Relaxed structures from a DFT study of As on Ga's site at the coherent twin boundary on (111) in GaP (F-43m); a rotation twin

They can include metastable forms, forms that only their symmetry keeps from distorting, and reference structures, such as a clean host or a free molecule. Many lattices were held, and may come from another functional. Learned potentials proposed many of the starting structures, and made any amorphous part.

A periodic cell with the fault and a point defect at one site (1 As, 143 Ga and 144 P atoms), relaxed in r2SCAN:
288
Lattice="11.5961 -6.695 0 0 13.3901 0 0 0 37.8991" pbc="T T T"
P 5.809 3.357 2.347
P 5.812 -3.342 2.36
P 9.678 -3.343 2.355
P 0.013 0.01 2.353
P 3.878 0.01 2.354
P 7.739 0.007 2.352
P 1.945 3.358 2.354
P 9.674 3.356 2.35
P 0.009 6.709 2.36
P 3.873 6.703 2.352
P 7.741 6.704 2.351
P 1.941 10.057 2.355
Ga 7.747 -4.458 3.15
Ga 5.808 -1.109 3.147
Ga 9.672 -1.111 3.137
Ga 3.879 2.242 3.146
Ga 7.74 2.24 3.136
Ga 1.941 5.589 3.147
Ga 5.808 5.588 3.136
Ga 9.675 5.589 3.13
Ga 0.01 8.943 3.15
Ga 3.871 8.936 3.137
Ga 1.946 -1.101 3.15
Ga 0.017 2.24 3.15
P 7.753 -4.463 5.526
P 1.955 -1.073 5.514
P 5.805 -1.111 5.514
P 9.672 -1.113 5.5
P 0.046 2.235 5.514
P 3.881 2.244 5.504
P 7.742 2.237 5.5
P 1.937 5.588 5.514
P 5.805 5.592 5.5
P 9.662 5.582 5.5
P 3.87 8.939 5.5
P 0.009 8.951 5.526
Ga 9.715 -5.582 6.265
Ga 3.865 -2.225 6.3
Ga 7.741 -2.225 6.298
Ga 5.807 1.128 6.295
Ga 9.669 1.116 6.283
Ga 0.003 4.464 6.299
Ga 3.878 4.471 6.295
Ga 7.726 4.464 6.294
Ga 1.941 7.822 6.297
Ga 5.798 7.821 6.284
Ga 0.021 11.209 6.265
Ga 1.978 1.145 6.402
P 9.646 1.043 8.645
P 5.724 7.837 8.645
P 7.74 -2.263 8.667
P 3.873 -2.19 8.665
P 1.793 1.039 8.714
P 5.803 1.114 8.656
P 11.577 4.407 8.66
P 0.036 4.455 8.664
P 3.862 4.474 8.656
P 7.724 4.463 8.657
P 1.908 7.84 8.666
P 9.602 7.828 8.66
Ga 3.797 0.081 9.394
Ga 9.627 3.25 9.434
Ga 1.965 3.254 9.393
Ga 5.788 3.346 9.438
Ga 7.625 6.717 9.434
Ga 5.783 -3.333 9.458
Ga 9.705 -3.317 9.489
Ga 7.708 -0.03 9.455
Ga 0.002 6.681 9.457
Ga 3.826 6.696 9.455
Ga 1.976 10.069 9.489
As 10.534 6.085 9.927
P 5.795 -3.341 11.837
P 3.887 0.003 11.794
P 7.732 -0.002 11.834
P 9.659 3.33 11.823
P 1.944 3.37 11.794
P 5.797 3.351 11.822
P 0.001 6.695 11.836
P 3.861 6.703 11.834
P 7.711 6.704 11.823
P 9.671 -3.344 11.857
P 0.003 0.005 11.891
P 1.936 10.053 11.857
Ga 3.871 -2.21 12.626
Ga 7.727 -2.227 12.63
Ga 5.8 1.119 12.615
Ga 9.663 1.107 12.631
Ga 2.004 1.161 12.579
Ga 0.019 4.463 12.626
Ga 3.866 4.469 12.615
Ga 7.728 4.465 12.606
Ga 1.931 7.811 12.629
Ga 5.788 7.82 12.631
Ga 11.583 4.434 12.664
Ga 9.628 7.82 12.664
P 3.866 -2.227 14.991
P 7.727 -2.232 14.995
P 1.92 1.111 14.959
P 5.794 1.118 14.983
P 9.658 1.111 14.996
P 0.003 4.465 14.991
P 3.863 4.462 14.983
P 7.728 4.464 14.978
P 11.59 4.456 15.016
P 1.929 7.811 14.995
P 5.79 7.812 14.995
P 9.653 7.813 15.017
Ga 1.935 -1.113 15.776
Ga 5.797 -1.11 15.782
Ga 9.662 -1.12 15.782
Ga 0.002 2.235 15.776
Ga 3.856 2.229 15.766
Ga 7.725 2.233 15.776
Ga 11.591 2.22 15.792
Ga 1.935 5.579 15.782
Ga 5.795 5.576 15.776
Ga 9.651 5.574 15.789
Ga 3.86 8.93 15.782
Ga 7.716 8.931 15.792
P 1.931 -1.114 18.143
P 5.797 -1.115 18.148
P 9.663 -1.118 18.149
P 0 2.23 18.143
P 3.86 2.229 18.137
P 7.728 2.231 18.143
P 1.933 5.578 18.148
P 5.796 5.577 18.143
P 3.863 8.928 18.148
P 11.593 2.228 18.155
P 9.659 5.577 18.153
P 7.726 8.926 18.155
Ga 5.794 -3.346 18.94
Ga 9.663 -3.35 18.936
Ga 3.864 0.001 18.935
Ga 7.73 0 18.935
Ga 1.932 3.346 18.935
Ga 5.794 3.345 18.931
Ga 9.659 3.344 18.939
Ga 0 6.691 18.94
Ga 3.865 6.695 18.935
Ga 7.725 6.693 18.939
Ga 11.594 6.694 18.936
Ga 1.93 10.043 18.936
P 9.665 -3.351 21.303
P 3.865 -0.002 21.302
P 7.732 -0.002 21.302
P 1.933 3.345 21.302
P 5.797 3.344 21.299
P 9.663 3.344 21.305
P 0.001 6.691 21.306
P 3.867 6.693 21.302
P 7.73 6.692 21.305
P 1.933 10.042 21.303
P 5.797 10.041 21.306
P 0 13.388 21.302
Ga 3.865 -2.233 22.093
Ga 7.732 -2.234 22.091
Ga 1.933 1.114 22.092
Ga 5.799 1.113 22.091
Ga 9.664 1.113 22.094
Ga 0.001 4.459 22.094
Ga 3.866 4.461 22.091
Ga 7.729 4.46 22.092
Ga 1.934 7.809 22.091
Ga 5.798 7.809 22.094
Ga 9.664 7.808 22.092
Ga 0 11.156 22.093
P 3.868 -2.233 24.459
P 7.734 -2.234 24.458
P 1.935 1.113 24.458
P 5.801 1.114 24.458
P 9.666 1.113 24.46
P 0.003 4.46 24.46
P 3.868 4.461 24.458
P 7.732 4.46 24.458
P 1.936 7.809 24.458
P 5.8 7.809 24.46
P 9.666 7.808 24.459
P 0.002 11.156 24.459
Ga 7.734 -4.465 25.248
Ga 1.935 -1.118 25.248
Ga 5.801 -1.118 25.247
Ga 9.666 -1.119 25.248
Ga 0.003 2.229 25.248
Ga 3.868 2.229 25.247
Ga 7.734 2.229 25.248
Ga 1.936 5.577 25.248
Ga 5.8 5.577 25.248
Ga 9.665 5.576 25.248
Ga 0.003 8.925 25.248
Ga 3.868 8.925 25.248
P 7.736 -4.464 27.613
P 1.937 -1.116 27.614
P 5.803 -1.116 27.613
P 9.668 -1.117 27.614
P 0.005 2.231 27.614
P 3.87 2.231 27.613
P 7.735 2.231 27.613
P 1.938 5.579 27.613
P 5.803 5.579 27.613
P 9.668 5.578 27.613
P 0.005 8.926 27.613
P 3.87 8.926 27.614
Ga 5.803 -3.348 28.408
Ga 9.669 -3.348 28.408
Ga 0.005 0 28.409
Ga 3.871 -0.001 28.408
Ga 7.736 -0.001 28.408
Ga 1.938 3.347 28.408
Ga 5.803 3.347 28.408
Ga 9.668 3.347 28.408
Ga 0.005 6.695 28.408
Ga 3.87 6.695 28.408
Ga 7.736 6.695 28.408
Ga 1.938 10.042 28.408
P 5.805 -3.347 30.786
P 9.67 -3.347 30.786
P 0.007 0.001 30.786
P 3.872 0.001 30.786
P 7.737 0 30.786
P 1.939 3.349 30.786
P 5.805 3.348 30.786
P 9.67 3.348 30.786
P 0.006 6.696 30.786
P 3.872 6.696 30.786
P 7.737 6.696 30.785
P 1.939 10.043 30.786
Ga 7.738 -4.463 31.577
Ga 1.94 -1.115 31.578
Ga 5.805 -1.115 31.577
Ga 9.67 -1.115 31.577
Ga 0.007 2.233 31.578
Ga 3.872 2.233 31.577
Ga 7.738 2.232 31.577
Ga 1.939 5.58 31.577
Ga 5.805 5.58 31.577
Ga 9.67 5.58 31.576
Ga 0.007 8.928 31.577
Ga 3.872 8.928 31.577
P 7.738 -4.46 33.942
P 1.941 -1.112 33.943
P 5.806 -1.113 33.942
P 9.671 -1.112 33.942
P 0.008 2.237 33.943
P 3.873 2.235 33.941
P 7.738 2.235 33.941
P 1.94 5.583 33.942
P 5.806 5.583 33.941
P 9.672 5.583 33.94
P 0.007 8.93 33.942
P 3.873 8.93 33.942
Ga 9.672 -5.575 34.729
Ga 3.874 -2.228 34.733
Ga 7.739 -2.228 34.731
Ga 1.941 1.12 34.731
Ga 5.806 1.119 34.73
Ga 9.671 1.12 34.731
Ga 0.008 4.468 34.733
Ga 3.873 4.467 34.73
Ga 7.74 4.468 34.729
Ga 1.94 7.815 34.731
Ga 5.806 7.815 34.731
Ga 0.008 11.163 34.729
P 9.675 -5.573 37.095
P 3.877 -2.226 37.101
P 7.741 -2.227 37.098
P 1.944 1.123 37.098
P 5.808 1.122 37.095
P 9.672 1.122 37.097
P 0.009 4.472 37.1
P 3.875 4.47 37.095
P 7.742 4.471 37.095
P 1.942 7.819 37.098
P 5.807 7.817 37.097
P 0.01 11.166 37.095
Ga 5.811 -3.343 37.89
Ga 9.674 -3.343 37.888
Ga 0.011 0.007 37.886
Ga 3.876 0.007 37.888
Ga 7.739 0.006 37.885
Ga 1.943 3.355 37.888
Ga 5.809 3.355 37.882
Ga 9.675 3.354 37.883
Ga 0.01 6.705 37.89
Ga 3.874 6.701 37.885
Ga 7.742 6.703 37.883
Ga 1.942 10.051 37.888

A periodic cell with the fault and a point defect at one site (1 As, 143 Ga and 144 P atoms), relaxed in r2SCAN:
288
Lattice="11.5961 -6.695 0 0 13.3901 0 0 0 37.8991" pbc="T T T"
P 5.792 -3.345 2.34
P 9.664 -3.349 2.347
P 3.866 0 2.346
P 7.732 -0.001 2.349
P 1.934 3.347 2.345
P 5.805 3.35 2.341
P 9.665 3.346 2.346
P 0.001 6.687 2.341
P 3.866 6.694 2.349
P 7.732 6.694 2.347
P 1.933 10.041 2.346
P 0.001 -0.001 2.351
Ga 7.723 -4.46 3.123
Ga 1.935 -1.117 3.137
Ga 5.798 -1.116 3.136
Ga 9.664 -1.118 3.137
Ga 0.002 2.232 3.136
Ga 3.873 2.235 3.124
Ga 7.733 2.231 3.136
Ga 1.934 5.577 3.136
Ga 5.8 5.579 3.137
Ga 9.664 5.577 3.137
Ga 0.001 8.917 3.124
Ga 3.865 8.926 3.137
P 7.718 -4.457 5.486
P 1.935 -1.118 5.505
P 5.798 -1.116 5.504
P 9.664 -1.118 5.505
P 0 2.232 5.505
P 3.878 2.237 5.487
P 7.733 2.231 5.504
P 1.934 5.577 5.504
P 5.801 5.579 5.504
P 9.663 5.578 5.506
P 0.001 8.912 5.487
P 3.865 8.926 5.504
Ga 9.648 -5.57 6.265
Ga 3.868 -2.234 6.296
Ga 7.731 -2.231 6.293
Ga 1.948 1.123 6.267
Ga 5.801 1.115 6.293
Ga 9.664 1.114 6.293
Ga 0.002 4.464 6.296
Ga 3.868 4.463 6.293
Ga 7.731 4.461 6.296
Ga 1.934 7.808 6.293
Ga 5.798 7.81 6.293
Ga 0.001 11.141 6.267
P 9.551 -5.514 8.617
P 2.04 1.175 8.621
P 0.003 11.033 8.621
P 3.867 -2.233 8.664
P 7.719 -2.219 8.66
P 5.813 1.12 8.659
P 9.661 1.1 8.66
P 0.001 4.462 8.663
P 3.878 4.472 8.659
P 7.732 4.463 8.663
P 1.937 7.794 8.659
P 5.782 7.814 8.66
As 11.595 -6.694 9.461
Ga 5.8 -3.349 9.459
Ga 9.649 -3.318 9.462
Ga 3.899 -0.003 9.464
Ga 7.731 0.001 9.457
Ga 5.799 3.347 9.458
Ga 9.648 3.321 9.463
Ga 1.948 3.374 9.463
Ga 0.001 6.695 9.458
Ga 3.865 6.693 9.457
Ga 7.699 6.693 9.462
Ga 1.952 10.014 9.464
P 5.799 -3.348 11.838
P 9.662 -3.346 11.839
P 3.87 0.001 11.84
P 7.733 -0.001 11.838
P 1.937 3.349 11.84
P 5.8 3.347 11.838
P 9.665 3.344 11.84
P 0.002 6.695 11.838
P 3.867 6.694 11.838
P 7.73 6.696 11.839
P 1.935 10.038 11.84
P 0.005 -0.001 12
Ga 3.867 -2.233 12.631
Ga 7.73 -2.231 12.633
Ga 5.803 1.116 12.633
Ga 9.664 1.112 12.632
Ga 0.001 4.463 12.629
Ga 3.869 4.465 12.633
Ga 7.732 4.463 12.63
Ga 1.935 7.807 12.633
Ga 5.797 7.811 12.633
Ga 9.646 -5.569 12.654
Ga 1.956 1.128 12.657
Ga 0.002 11.134 12.657
P 9.655 -5.574 15.015
P 3.867 -2.232 14.996
P 7.731 -2.232 14.998
P 1.947 1.122 15.017
P 5.802 1.117 14.998
P 9.667 1.113 14.998
P 0.002 4.462 14.995
P 3.87 4.463 14.998
P 7.734 4.463 14.995
P 1.934 7.807 14.998
P 5.799 7.812 14.998
P 0.002 11.143 15.016
Ga 7.725 -4.46 15.799
Ga 1.935 -1.117 15.787
Ga 5.799 -1.115 15.785
Ga 9.664 -1.119 15.785
Ga 0.002 2.232 15.786
Ga 3.877 2.236 15.8
Ga 7.735 2.231 15.785
Ga 1.936 5.576 15.785
Ga 5.801 5.58 15.785
Ga 9.665 5.578 15.786
Ga 0.002 8.915 15.8
Ga 3.865 8.926 15.785
P 7.729 -4.463 18.162
P 1.937 -1.118 18.154
P 5.801 -1.117 18.151
P 9.666 -1.119 18.151
P 0.003 2.231 18.153
P 3.874 2.233 18.163
P 7.736 2.231 18.152
P 1.936 5.575 18.151
P 5.802 5.578 18.151
P 9.666 5.577 18.153
P 0.003 8.918 18.163
P 3.868 8.925 18.151
Ga 5.797 -3.347 18.945
Ga 9.666 -3.35 18.942
Ga 0.003 -0.002 18.94
Ga 3.869 -0.002 18.942
Ga 7.734 -0.002 18.939
Ga 1.937 3.345 18.942
Ga 5.806 3.349 18.945
Ga 9.667 3.345 18.942
Ga 0.003 6.687 18.945
Ga 3.868 6.693 18.939
Ga 7.734 6.693 18.942
Ga 1.936 10.04 18.942
P 5.799 -3.347 21.31
P 9.666 -3.348 21.308
P 0.002 -0.001 21.306
P 3.868 -0.001 21.308
P 7.733 -0.001 21.305
P 1.935 3.347 21.308
P 5.803 3.348 21.31
P 9.666 3.347 21.308
P 0.002 6.691 21.31
P 3.868 6.694 21.305
P 7.733 6.694 21.308
P 1.935 10.041 21.308
Ga 9.665 -5.58 22.095
Ga 3.866 -2.232 22.097
Ga 7.733 -2.232 22.095
Ga 1.935 1.115 22.095
Ga 5.801 1.115 22.095
Ga 9.665 1.114 22.095
Ga 0.002 4.461 22.098
Ga 3.868 4.463 22.094
Ga 7.734 4.463 22.098
Ga 1.935 7.809 22.094
Ga 5.8 7.81 22.095
Ga 0.002 11.158 22.094
P 9.665 -5.579 24.461
P 3.866 -2.231 24.462
P 7.732 -2.231 24.461
P 1.933 1.116 24.46
P 5.799 1.116 24.461
P 9.664 1.116 24.461
P 0.001 4.463 24.463
P 3.867 4.464 24.46
P 7.732 4.464 24.463
P 1.934 7.811 24.46
P 5.799 7.811 24.461
P 0.001 11.159 24.46
Ga 7.732 -4.463 25.248
Ga 1.934 -1.116 25.249
Ga 5.799 -1.115 25.249
Ga 9.664 -1.116 25.249
Ga 0.001 2.232 25.249
Ga 3.866 2.232 25.248
Ga 7.732 2.232 25.249
Ga 1.934 5.579 25.249
Ga 5.799 5.58 25.249
Ga 9.665 5.58 25.249
Ga 0.001 8.927 25.248
Ga 3.866 8.927 25.249
P 7.731 -4.463 27.613
P 1.933 -1.115 27.613
P 5.799 -1.115 27.613
P 9.664 -1.115 27.614
P 0 2.232 27.613
P 3.866 2.232 27.613
P 7.731 2.232 27.613
P 1.933 5.58 27.613
P 5.799 5.58 27.613
P 9.664 5.58 27.613
P 0 8.927 27.612
P 3.866 8.927 27.613
Ga 5.798 -3.347 28.407
Ga 9.664 -3.347 28.406
Ga 0 0 28.406
Ga 3.865 0.001 28.406
Ga 7.731 0 28.406
Ga 1.933 3.348 28.406
Ga 5.798 3.348 28.406
Ga 9.664 3.348 28.406
Ga 0 6.696 28.406
Ga 3.866 6.696 28.406
Ga 7.731 6.696 28.406
Ga 1.933 10.043 28.406
P 5.798 -3.347 30.784
P 9.663 -3.347 30.784
P 0 0.001 30.783
P 3.866 0.001 30.783
P 7.731 0 30.783
P 1.933 3.348 30.783
P 5.798 3.348 30.784
P 9.664 3.348 30.784
P 0 6.696 30.784
P 3.866 6.695 30.783
P 7.731 6.695 30.784
P 1.933 10.043 30.783
Ga 7.731 -4.463 31.574
Ga 1.933 -1.115 31.572
Ga 5.798 -1.115 31.573
Ga 9.663 -1.115 31.573
Ga 0 2.232 31.572
Ga 3.865 2.232 31.574
Ga 7.731 2.232 31.573
Ga 1.933 5.58 31.573
Ga 5.798 5.58 31.573
Ga 9.664 5.58 31.573
Ga 0 8.928 31.574
Ga 3.865 8.927 31.573
P 7.731 -4.464 33.939
P 1.932 -1.116 33.936
P 5.798 -1.116 33.937
P 9.663 -1.116 33.938
P 0 2.23 33.937
P 3.865 2.231 33.938
P 7.731 2.231 33.937
P 1.933 5.579 33.937
P 5.798 5.579 33.938
P 9.664 5.579 33.937
P 0 8.926 33.938
P 3.866 8.926 33.937
Ga 9.664 -5.58 34.726
Ga 3.864 -2.231 34.723
Ga 7.731 -2.232 34.726
Ga 1.933 1.115 34.725
Ga 5.798 1.115 34.726
Ga 9.663 1.116 34.725
Ga 0 4.462 34.723
Ga 3.865 4.464 34.725
Ga 7.732 4.464 34.723
Ga 1.933 7.811 34.726
Ga 5.798 7.81 34.726
Ga 0 11.158 34.726
P 9.664 -5.58 37.093
P 3.864 -2.231 37.087
P 7.731 -2.233 37.092
P 1.933 1.115 37.092
P 5.799 1.115 37.092
P 9.664 1.115 37.092
P 0 4.46 37.088
P 3.866 4.463 37.091
P 7.733 4.463 37.088
P 1.933 7.81 37.092
P 5.798 7.81 37.092
P 0 11.158 37.092
Ga 5.795 -3.346 37.875
Ga 9.664 -3.348 37.88
Ga 0.001 -0.001 37.882
Ga 3.866 -0.001 37.879
Ga 7.731 -0.001 37.881
Ga 1.933 3.347 37.878
Ga 5.801 3.349 37.875
Ga 9.664 3.347 37.879
Ga 0 6.69 37.875
Ga 3.866 6.694 37.881
Ga 7.732 6.694 37.88
Ga 1.933 10.042 37.879

A periodic cell with the fault and a point defect at one site (1 As, 143 Ga and 144 P atoms), relaxed in r2SCAN:
288
Lattice="11.5961 -6.695 0 0 13.3901 0 0 0 37.8991" pbc="T T T"
P 5.793 -3.345 2.35
P 7.726 0.002 2.349
P 11.593 0.001 2.35
P 9.661 3.35 2.349
P 3.862 6.696 2.349
P 7.728 6.698 2.35
P 11.593 -6.693 2.351
P 9.661 -3.346 2.352
P 3.862 0.002 2.351
P 1.929 3.35 2.351
P 5.794 3.349 2.352
P 1.929 10.046 2.351
Ga 7.726 -4.46 3.137
Ga 11.594 -4.461 3.142
Ga 1.929 -1.112 3.142
Ga 5.794 -1.114 3.139
Ga 9.658 -1.113 3.137
Ga 3.86 2.233 3.142
Ga 7.729 2.235 3.137
Ga 11.593 2.233 3.137
Ga 1.929 5.582 3.14
Ga 5.796 5.582 3.137
Ga 9.66 5.581 3.139
Ga 3.861 8.927 3.137
P 7.723 -4.459 5.503
P 11.594 -4.462 5.508
P 1.927 -1.111 5.508
P 5.791 -1.113 5.506
P 9.655 -1.112 5.503
P 3.858 2.233 5.509
P 7.728 2.236 5.502
P 11.591 2.231 5.503
P 1.927 5.581 5.506
P 5.796 5.583 5.503
P 9.659 5.583 5.506
P 3.86 8.925 5.502
Ga 9.655 -5.572 6.288
Ga 7.724 -2.228 6.295
Ga 11.586 -2.228 6.288
Ga 1.928 1.118 6.31
Ga 5.796 1.122 6.288
Ga 9.657 1.119 6.294
Ga 3.864 4.467 6.288
Ga 7.727 4.467 6.294
Ga 11.592 4.462 6.289
Ga 1.927 7.813 6.295
Ga 5.793 7.813 6.294
Ga 3.858 11.156 6.288
P 9.65 -5.571 8.652
P 7.722 -2.228 8.661
P 11.582 -2.224 8.652
P 1.927 1.118 8.684
P 5.8 1.124 8.652
P 9.657 1.118 8.659
P 3.868 4.47 8.652
P 7.728 4.467 8.661
P 11.591 4.456 8.652
P 1.927 7.81 8.661
P 5.793 7.813 8.659
P 3.859 11.15 8.652
Ga 3.882 -0.011 9.432
Ga 1.927 3.375 9.432
Ga 11.568 6.685 9.432
Ga 9.655 -3.343 9.452
Ga 7.726 0.003 9.455
Ga 11.589 0.004 9.455
Ga 9.658 3.348 9.455
Ga 5.795 3.351 9.452
Ga 3.862 6.698 9.455
Ga 7.725 6.699 9.455
Ga 1.927 10.042 9.452
Ga 5.792 10.043 9.455
P 9.658 -3.345 11.833
P 3.99 -0.072 11.788
P 7.745 -0.002 11.833
P 11.586 0.019 11.833
P 5.794 3.35 11.833
P 9.647 3.335 11.833
P 1.928 3.494 11.789
P 11.462 6.623 11.788
P 3.867 6.714 11.834
P 7.709 6.693 11.833
P 1.928 10.043 11.833
P 5.806 10.03 11.834
Ga 7.725 -2.229 12.624
Ga 11.569 -2.201 12.631
As 1.928 1.117 12.599
Ga 5.831 1.122 12.63
Ga 9.66 1.117 12.628
Ga 11.577 4.431 12.63
Ga 3.882 4.494 12.63
Ga 7.728 4.466 12.624
Ga 1.929 7.81 12.625
Ga 5.794 7.812 12.629
Ga 9.622 7.817 12.631
Ga 3.875 11.126 12.63
P 7.729 -2.231 14.992
P 11.592 -2.227 14.995
P 5.8 1.116 14.994
P 9.662 1.117 14.996
P 3.865 4.468 14.995
P 7.728 4.464 14.992
P 11.591 4.46 14.995
P 1.931 7.813 14.993
P 5.797 7.812 14.997
P 9.657 7.811 14.995
P 3.866 11.156 14.995
P 1.93 1.117 15.089
Ga 7.726 -4.461 15.787
Ga 11.574 -4.451 15.798
Ga 5.798 -1.116 15.783
Ga 9.659 -1.113 15.787
Ga 3.882 2.243 15.797
Ga 7.732 2.233 15.786
Ga 11.594 2.229 15.786
Ga 1.931 5.583 15.784
Ga 5.799 5.582 15.787
Ga 9.659 5.579 15.784
Ga 3.864 8.924 15.787
Ga 1.931 12.253 15.797
P 5.797 -1.115 18.15
P 7.729 -4.461 18.154
P 11.589 -4.46 18.161
P 9.661 -1.115 18.153
P 3.872 2.236 18.16
P 7.731 2.233 18.153
P 1.932 5.58 18.15
P 5.799 5.58 18.153
P 9.662 5.579 18.15
P 0 8.926 18.153
P 3.864 8.926 18.153
P 1.932 12.267 18.161
Ga 5.796 -3.347 18.941
Ga 9.658 -3.344 18.949
Ga 3.865 0 18.939
Ga 7.729 0.001 18.94
Ga 11.595 -0.001 18.941
Ga 1.932 3.349 18.939
Ga 9.663 3.348 18.94
Ga 5.803 3.351 18.949
Ga 3.865 6.695 18.941
Ga 7.73 6.697 18.941
Ga 11.594 6.694 18.94
Ga 1.932 10.036 18.949
P 5.799 -3.348 21.308
P 9.663 -3.347 21.313
P 0.001 -0.002 21.307
P 3.867 -0.001 21.306
P 7.731 -0.001 21.307
P 1.934 3.347 21.306
P 5.802 3.348 21.313
P 9.665 3.346 21.307
P 0.001 6.694 21.307
P 3.866 6.694 21.307
P 7.732 6.694 21.307
P 1.934 10.039 21.313
Ga 9.664 -5.581 22.096
Ga 3.867 -2.233 22.097
Ga 7.73 -2.232 22.099
Ga 1.934 1.115 22.094
Ga 5.8 1.114 22.096
Ga 9.664 1.114 22.095
Ga 0.002 4.462 22.096
Ga 3.867 4.463 22.096
Ga 7.734 4.463 22.099
Ga 1.934 7.807 22.099
Ga 5.799 7.809 22.095
Ga 0.001 11.157 22.096
P 9.665 -5.581 24.462
P 3.867 -2.232 24.463
P 7.731 -2.232 24.464
P 1.934 1.115 24.461
P 5.799 1.114 24.462
P 9.664 1.115 24.461
P 0.002 4.462 24.462
P 3.866 4.462 24.462
P 7.732 4.463 24.464
P 1.934 7.809 24.464
P 5.799 7.81 24.461
P 0.001 11.158 24.462
Ga 9.665 -1.117 25.25
Ga 0.001 2.231 25.249
Ga 3.866 2.23 25.25
Ga 5.799 5.579 25.25
Ga 0.001 8.926 25.25
Ga 7.732 -4.465 25.25
Ga 1.934 -1.117 25.25
Ga 5.799 -1.117 25.252
Ga 7.732 2.23 25.25
Ga 1.934 5.578 25.251
Ga 9.664 5.578 25.252
Ga 3.866 8.926 25.25
P 7.731 -4.464 27.615
P 1.933 -1.115 27.615
P 5.798 -1.116 27.616
P 9.664 -1.116 27.615
P 0 2.232 27.614
P 3.865 2.232 27.615
P 7.731 2.231 27.615
P 1.933 5.579 27.616
P 5.798 5.579 27.615
P 9.664 5.58 27.616
P 0 8.927 27.615
P 3.866 8.927 27.615
Ga 5.798 -3.348 28.409
Ga 9.664 -3.347 28.408
Ga 0 0 28.409
Ga 3.865 0 28.409
Ga 7.731 0 28.409
Ga 1.933 3.347 28.408
Ga 5.798 3.348 28.409
Ga 9.663 3.348 28.408
Ga 0 6.695 28.409
Ga 3.865 6.696 28.408
Ga 7.73 6.695 28.408
Ga 1.932 10.043 28.408
P 5.799 -3.348 30.787
P 9.665 -3.348 30.785
P 0.001 0 30.787
P 3.867 0 30.787
P 7.732 0 30.786
P 1.934 3.348 30.786
P 5.799 3.348 30.786
P 9.664 3.347 30.786
P 0.001 6.695 30.786
P 3.867 6.695 30.786
P 7.732 6.695 30.786
P 1.934 10.043 30.786
Ga 7.732 -4.463 31.577
Ga 1.934 -1.116 31.577
Ga 5.799 -1.115 31.576
Ga 9.665 -1.116 31.576
Ga 0.001 2.232 31.576
Ga 3.866 2.232 31.576
Ga 7.732 2.232 31.577
Ga 1.934 5.579 31.577
Ga 5.799 5.58 31.576
Ga 9.664 5.579 31.576
Ga 0.001 8.927 31.576
Ga 3.866 8.927 31.576
P 7.731 -4.463 33.941
P 1.933 -1.116 33.941
P 5.798 -1.116 33.941
P 9.664 -1.116 33.941
P 0 2.232 33.941
P 3.865 2.231 33.941
P 7.731 2.232 33.941
P 1.933 5.579 33.941
P 5.798 5.579 33.941
P 9.663 5.579 33.941
P 0 8.927 33.941
P 3.866 8.927 33.941
Ga 9.664 -5.579 34.729
Ga 3.865 -2.231 34.729
Ga 7.731 -2.231 34.729
Ga 1.933 1.116 34.729
Ga 5.798 1.116 34.729
Ga 9.664 1.116 34.729
Ga 0 4.464 34.729
Ga 3.865 4.464 34.729
Ga 7.731 4.464 34.729
Ga 1.933 7.812 34.729
Ga 5.798 7.811 34.729
Ga 0 11.159 34.729
P 9.662 -5.578 37.095
P 3.863 -2.23 37.095
P 7.729 -2.231 37.095
P 11.594 -2.231 37.095
P 1.931 1.117 37.095
P 5.796 1.117 37.095
P 9.662 1.117 37.095
P 3.864 4.464 37.095
P 7.729 4.464 37.095
P 11.595 4.465 37.095
P 1.931 7.813 37.095
P 5.796 7.812 37.095
Ga 11.594 -6.693 37.884
Ga 5.796 -3.346 37.883
Ga 9.662 -3.346 37.884
Ga 3.863 0.001 37.884
Ga 7.729 0.001 37.882
Ga 11.594 0.001 37.883
Ga 1.931 3.349 37.884
Ga 5.796 3.348 37.885
Ga 9.662 3.349 37.882
Ga 3.863 6.696 37.882
Ga 7.73 6.696 37.883
Ga 1.931 10.045 37.884
